Relaxed structures from a DFT study of the reaction N2H4(g) → NH2* + NH2* (dissociative adsorption; NH2 goes to the Ga atom and NH2 to the N atom) at two top atoms that surface each other across a trough (bare Ga and bare N) on clean GaN(10-10)

They can include metastable forms and reference structures, such as a clean host or a free molecule. Learned potentials proposed many of the starting structures, and made any amorphous part.

A slab (Ga48H20N50), relaxed in r2SCAN+rVV10 with the first 48 atoms held:
118
Lattice="12.7076 0 0 0 10.3482 0 0 0 22.5" pbc="T T F"
H 0 4.658 6
H 3.177 4.658 6
H 6.354 4.658 6
H 9.531 4.658 6
H 0 9.832 6
H 3.177 9.832 6
H 6.354 9.832 6
H 9.531 9.832 6
H 0 2.281 6.529
H 3.177 2.281 6.529
H 6.354 2.281 6.529
H 9.531 2.281 6.529
H 0 7.455 6.529
H 3.177 7.455 6.529
H 6.354 7.455 6.529
H 9.531 7.455 6.529
Ga 0 0 7.483
Ga 3.177 0 7.483
Ga 6.354 0 7.483
Ga 9.531 0 7.483
N 0 1.949 7.483
N 3.177 1.949 7.483
N 6.354 1.949 7.483
N 9.531 1.949 7.483
Ga 0 5.174 7.483
Ga 3.177 5.174 7.483
Ga 6.354 5.174 7.483
Ga 9.531 5.174 7.483
N 0 7.123 7.483
N 3.177 7.123 7.483
N 6.354 7.123 7.483
N 9.531 7.123 7.483
Ga 1.589 2.587 8.4
Ga 4.765 2.587 8.4
Ga 7.942 2.587 8.4
Ga 11.119 2.587 8.4
N 1.589 4.536 8.4
N 4.765 4.536 8.4
N 7.942 4.536 8.4
N 11.119 4.536 8.4
Ga 1.589 7.761 8.4
Ga 4.765 7.761 8.4
Ga 7.942 7.761 8.4
Ga 11.119 7.761 8.4
N 1.589 9.71 8.4
N 4.765 9.71 8.4
N 7.942 9.71 8.4
N 11.119 9.71 8.4
N 1.583 1.925 10.207
N 4.771 1.925 10.207
N 7.933 1.928 10.232
N 11.129 1.927 10.232
Ga 1.586 5.129 10.245
Ga 4.768 5.129 10.245
N 1.582 7.095 10.216
N 4.772 7.095 10.216
N 7.941 7.097 10.223
N 11.12 7.097 10.223
Ga 1.581 10.318 10.232
Ga 4.773 10.318 10.232
Ga 7.939 5.126 10.25
Ga 11.123 5.127 10.25
Ga 7.941 10.313 10.25
Ga 11.121 10.313 10.25
Ga 0.022 2.584 11.14
Ga 3.177 2.602 11.091
Ga 6.332 2.584 11.14
Ga 9.531 2.584 11.11
Ga 3.177 7.735 11.09
Ga 0.001 7.758 11.108
Ga 6.353 7.758 11.108
Ga 9.531 7.761 11.105
N 3.177 9.669 11.123
N 0.003 4.522 11.171
N 3.177 4.538 11.154
N 6.351 4.522 11.171
N 9.531 4.521 11.166
N 0.008 9.697 11.178
N 6.346 9.697 11.178
N 9.531 9.698 11.173
N 3.177 1.906 12.871
N 0.029 1.913 13.039
N 6.325 1.913 13.039
N 9.531 1.908 13.008
N 0.012 7.081 13.004
N 3.177 7.087 12.991
N 6.342 7.081 13.004
N 9.531 7.08 12.998
Ga 3.177 10.319 12.962
Ga 0.032 5.114 13.098
Ga 3.177 5.115 13.087
Ga 6.322 5.114 13.098
Ga 9.531 5.129 13.088
Ga 0.001 10.321 13.091
Ga 6.353 10.321 13.091
Ga 9.531 10.31 13.099
Ga 7.93 2.729 13.635
Ga 11.132 2.729 13.634
Ga 1.596 7.909 13.63
Ga 4.758 7.909 13.63
Ga 7.939 7.896 13.629
Ga 11.123 7.896 13.629
Ga 1.66 2.672 13.781
Ga 4.694 2.672 13.782
N 1.603 4.507 13.917
N 4.751 4.507 13.917
N 7.936 4.522 13.893
N 11.125 4.522 13.893
N 1.62 9.714 13.922
N 4.734 9.715 13.922
N 7.936 9.687 13.907
N 11.126 9.687 13.907
H 2.115 0.641 15.276
H 4.24 0.639 15.272
N 2.442 1.611 15.513
N 3.915 1.61 15.512
H 2.114 1.87 16.438
H 4.245 1.866 16.437

A slab (Ga48H20N50), relaxed in r2SCAN+rVV10 with the first 48 atoms held:
118
Lattice="12.7076 0 0 0 10.3482 0 0 0 22.5" pbc="T T F"
H 0 4.658 6
H 3.177 4.658 6
H 6.354 4.658 6
H 9.531 4.658 6
H 0 9.832 6
H 3.177 9.832 6
H 6.354 9.832 6
H 9.531 9.832 6
H 0 2.281 6.529
H 3.177 2.281 6.529
H 6.354 2.281 6.529
H 9.531 2.281 6.529
H 0 7.455 6.529
H 3.177 7.455 6.529
H 6.354 7.455 6.529
H 9.531 7.455 6.529
Ga 0 0 7.483
Ga 3.177 0 7.483
Ga 6.354 0 7.483
Ga 9.531 0 7.483
N 0 1.949 7.483
N 3.177 1.949 7.483
N 6.354 1.949 7.483
N 9.531 1.949 7.483
Ga 0 5.174 7.483
Ga 3.177 5.174 7.483
Ga 6.354 5.174 7.483
Ga 9.531 5.174 7.483
N 0 7.123 7.483
N 3.177 7.123 7.483
N 6.354 7.123 7.483
N 9.531 7.123 7.483
Ga 1.589 2.587 8.4
Ga 4.765 2.587 8.4
Ga 7.942 2.587 8.4
Ga 11.119 2.587 8.4
N 1.589 4.536 8.4
N 4.765 4.536 8.4
N 7.942 4.536 8.4
N 11.119 4.536 8.4
Ga 1.589 7.761 8.4
Ga 4.765 7.761 8.4
Ga 7.942 7.761 8.4
Ga 11.119 7.761 8.4
N 1.589 9.71 8.4
N 4.765 9.71 8.4
N 7.942 9.71 8.4
N 11.119 9.71 8.4
N 1.597 1.927 10.224
N 4.764 1.923 10.216
N 7.937 1.927 10.22
N 11.12 1.923 10.219
Ga 1.592 5.128 10.248
Ga 4.765 5.129 10.246
Ga 7.94 5.13 10.246
Ga 11.119 5.132 10.247
N 1.588 7.096 10.221
N 4.765 7.096 10.219
N 7.944 7.096 10.22
N 11.118 7.099 10.222
Ga 1.588 10.313 10.244
Ga 4.764 10.313 10.238
Ga 7.943 10.314 10.241
Ga 11.118 10.307 10.248
Ga 0.004 2.585 11.103
Ga 3.193 2.587 11.134
Ga 6.338 2.591 11.121
Ga 9.529 2.586 11.101
Ga 6.354 7.75 11.102
Ga 0.001 7.761 11.106
Ga 3.177 7.753 11.105
Ga 9.529 7.761 11.107
N 0 4.522 11.164
N 3.18 4.524 11.166
N 6.353 4.528 11.163
N 9.53 4.523 11.166
N 0.001 9.697 11.167
N 3.181 9.691 11.161
N 6.352 9.687 11.153
N 9.526 9.697 11.17
N 3.188 1.91 13.002
N 6.347 1.911 12.969
N 9.536 1.905 12.993
N 12.705 1.905 12.995
N 0.001 7.08 12.998
N 3.181 7.077 12.999
N 6.354 7.082 12.999
N 9.524 7.084 13.002
Ga 6.359 10.319 13.036
Ga 0.005 5.131 13.087
Ga 3.204 5.114 13.095
Ga 6.332 5.118 13.091
Ga 9.523 5.133 13.091
Ga 0 10.308 13.092
Ga 3.167 10.317 13.059
Ga 9.529 10.31 13.092
Ga 1.595 2.724 13.618
Ga 7.933 2.72 13.603
Ga 11.12 2.732 13.629
Ga 1.592 7.898 13.631
Ga 4.766 7.896 13.633
Ga 7.937 7.911 13.636
Ga 11.119 7.899 13.634
Ga 4.776 2.667 13.847
N 1.594 4.514 13.888
N 4.771 4.511 13.922
N 7.936 4.51 13.894
N 11.118 4.522 13.893
N 1.595 9.69 13.898
N 4.769 9.699 13.907
N 7.927 9.708 13.914
N 11.117 9.689 13.898
H 4.777 0.622 15.246
N 4.928 1.604 15.59
H 6.802 0.931 15.819
H 6.62 2.541 16.143
N 6.207 1.62 16.281
H 4.219 1.806 16.289
